Relaxed structures: Co4N

A uniaxial stress strained Co4N along [111]. Positive strain is tensile. The atoms and the rest of the lattice relaxed, so that the only stress is the imposed one.

Co4N (Pm-3m), -2% uniaxial strain along [111], spin-polarized, relaxed in r2SCAN:
{"group": "R-3m", "cell": {"a": 5.277, "c": 6.288}, "sites": [["Co", "3a", 0, 0, 0], ["Co", "9e", 0, 0.5, 0], ["N", "3b", 0, 0, 0.5]]}

Co4N (Pm-3m), -2% uniaxial strain along [111], spin-polarized, relaxed in PBEsol:
{"group": "R-3m", "cell": {"a": 5.227, "c": 6.229}, "sites": [["Co", "3a", 0, 0, 0], ["Co", "9e", 0, 0.5, 0], ["N", "3b", 0, 0, 0.5]]}

Co4N (Pm-3m), -1% uniaxial strain along [111], spin-polarized, relaxed in r2SCAN:
{"group": "R-3m", "cell": {"a": 5.259, "c": 6.352}, "sites": [["Co", "3a", 0, 0, 0], ["Co", "9e", 0, 0.5, 0], ["N", "3b", 0, 0, 0.5]]}

Co4N (Pm-3m), -1% uniaxial strain along [111], spin-polarized, relaxed in PBEsol:
{"group": "R-3m", "cell": {"a": 5.208, "c": 6.293}, "sites": [["Co", "3a", 0, 0, 0], ["Co", "9e", 0, 0.5, 0], ["N", "3b", 0, 0, 0.5]]}

Co4N (Pm-3m), +1% uniaxial strain along [111], spin-polarized, relaxed in r2SCAN:
{"group": "R-3m", "cell": {"a": 5.216, "c": 6.48}, "sites": [["Co", "3a", 0, 0, 0], ["Co", "9e", 0, 0.5, 0], ["N", "3b", 0, 0, 0.5]]}

Co4N (Pm-3m), +1% uniaxial strain along [111], spin-polarized, relaxed in PBEsol:
{"group": "R-3m", "cell": {"a": 5.173, "c": 6.42}, "sites": [["Co", "3a", 0, 0, 0], ["Co", "9e", 0, 0.5, 0], ["N", "3b", 0, 0, 0.5]]}

Co4N (Pm-3m), +2% uniaxial strain along [111], spin-polarized, relaxed in r2SCAN:
{"group": "R-3m", "cell": {"a": 5.199, "c": 6.544}, "sites": [["Co", "3a", 0, 0, 0], ["Co", "9e", 0, 0.5, 0], ["N", "3b", 0, 0, 0.5]]}

Co4N (Pm-3m), +2% uniaxial strain along [111], spin-polarized, relaxed in PBEsol:
{"group": "R-3m", "cell": {"a": 5.156, "c": 6.484}, "sites": [["Co", "3a", 0, 0, 0], ["Co", "9e", 0, 0.5, 0], ["N", "3b", 0, 0, 0.5]]}

Co4N (Pm-3m), +2% uniaxial strain along [111], other dimensions held, spin-polarized, relaxed in r2SCAN:
{"group": "R-3m", "cell": {"a": 5.239, "c": 6.544}, "sites": [["Co", "3a", 0, 0, 0], ["Co", "9e", 0, 0.5, 0], ["N", "3b", 0, 0, 0.5]]}

Co4N (Pm-3m), +2% uniaxial strain along [111], other dimensions held, spin-polarized, relaxed in PBEsol:
{"group": "R-3m", "cell": {"a": 5.19, "c": 6.484}, "sites": [["Co", "3a", 0, 0, 0], ["Co", "9e", 0, 0.5, 0], ["N", "3b", 0, 0, 0.5]]}
